Relaxed structures: In0.5625Al0.25Ga0.1875As/Al0.0625Ga0.9375As0.0625Sb0.9375 on InP(001)

Each layer is strained to the substrate's lattice, and an alloy is one quasirandom cell.

A superlattice of the two layers (Al8As26Ga26In14Sb22), relaxed in r2SCAN:
96
Lattice="8.3226 0 0 0 8.3226 0 0 0 36.5157" pbc="T T T"
In 8.296 0.06 0.605
In 8.295 4.107 0.66
Al 4.177 4.176 0.747
Al 4.179 8.311 0.722
As 2.146 0.02 2.074
As 2.162 4.142 2.125
As 6.151 4.237 2.209
As 6.169 8.251 2.159
Ga 6.21 6.266 3.629
In 2.133 2.058 3.7
In 6.194 2.061 3.698
In 2.1 6.264 3.655
As 8.204 6.248 5.062
As 0.001 2.083 5.197
As 4.27 6.346 5.155
As 4.164 1.975 5.333
In 4.197 4.212 6.685
In 8.274 4.208 6.708
Al 4.198 8.271 6.7
In 8.28 8.283 6.712
As 2.19 8.204 8.119
As 2.092 4.266 8.21
As 6.124 8.318 8.236
As 6.218 4.157 8.328
In 2.145 2.052 9.628
Al 6.19 2.057 9.639
Ga 2.136 6.258 9.618
Ga 6.192 6.257 9.627
As 0.003 6.268 10.876
As 8.219 2.055 10.987
As 4.165 6.245 11.083
As 4.282 2.074 11.197
Al 4.193 4.195 12.503
In 8.28 4.204 12.472
Al 4.194 8.285 12.516
In 8.28 8.279 12.525
As 2.172 4.17 13.877
As 2.182 8.314 13.903
As 6.139 4.283 14.007
As 6.13 8.2 14.033
In 2.123 2.089 15.451
In 6.202 2.089 15.454
In 2.128 6.234 15.479
Ga 6.184 6.234 15.519
As 8.231 6.234 16.914
As 0.001 2.088 16.982
As 4.163 2.085 17.076
As 4.243 6.236 17.053
Ga 8.304 4.179 18.318
Al 8.303 8.308 18.282
Ga 4.181 0.009 18.422
Ga 4.179 4.15 18.422
Sb 2.041 0.002 19.921
Sb 2.046 4.16 19.927
Sb 6.286 0.023 19.961
Sb 6.279 4.14 19.965
Ga 1.979 2.079 21.531
Ga 2.073 6.245 21.477
Ga 6.252 6.245 21.485
Ga 6.347 2.08 21.575
As 0.012 2.08 23.041
Sb 4.153 2.082 23.027
Sb 0.003 6.243 23.048
Sb 4.16 6.243 23.036
Ga 0.005 0.097 24.519
Ga 0.005 4.066 24.517
Ga 4.16 0.005 24.6
Ga 4.16 4.158 24.597
Sb 2.061 0.015 26.139
Sb 6.265 0.017 26.134
Sb 2.064 4.147 26.135
Sb 6.262 4.146 26.131
Ga 2.078 2.083 27.719
Ga 6.248 2.083 27.719
Ga 2.067 6.241 27.702
Ga 6.26 6.241 27.702
Sb 0.002 2.086 29.296
Sb 4.162 2.078 29.271
Sb 0.005 6.238 29.298
Sb 4.162 6.246 29.284
Al 0.007 0.002 30.888
Ga 4.16 0.023 30.868
Ga 4.159 4.14 30.852
Ga 0.005 4.161 30.878
Sb 2.094 4.129 32.449
Sb 6.232 4.137 32.434
Sb 2.098 0.036 32.473
Sb 6.23 0.025 32.456
Ga 2.14 6.235 33.972
Ga 6.185 6.234 33.969
Ga 2.033 2.092 34.114
Ga 6.297 2.089 34.071
Sb 0 6.228 35.425
As 8.306 2.099 35.483
Sb 4.164 6.235 35.622
Sb 4.19 2.091 35.655
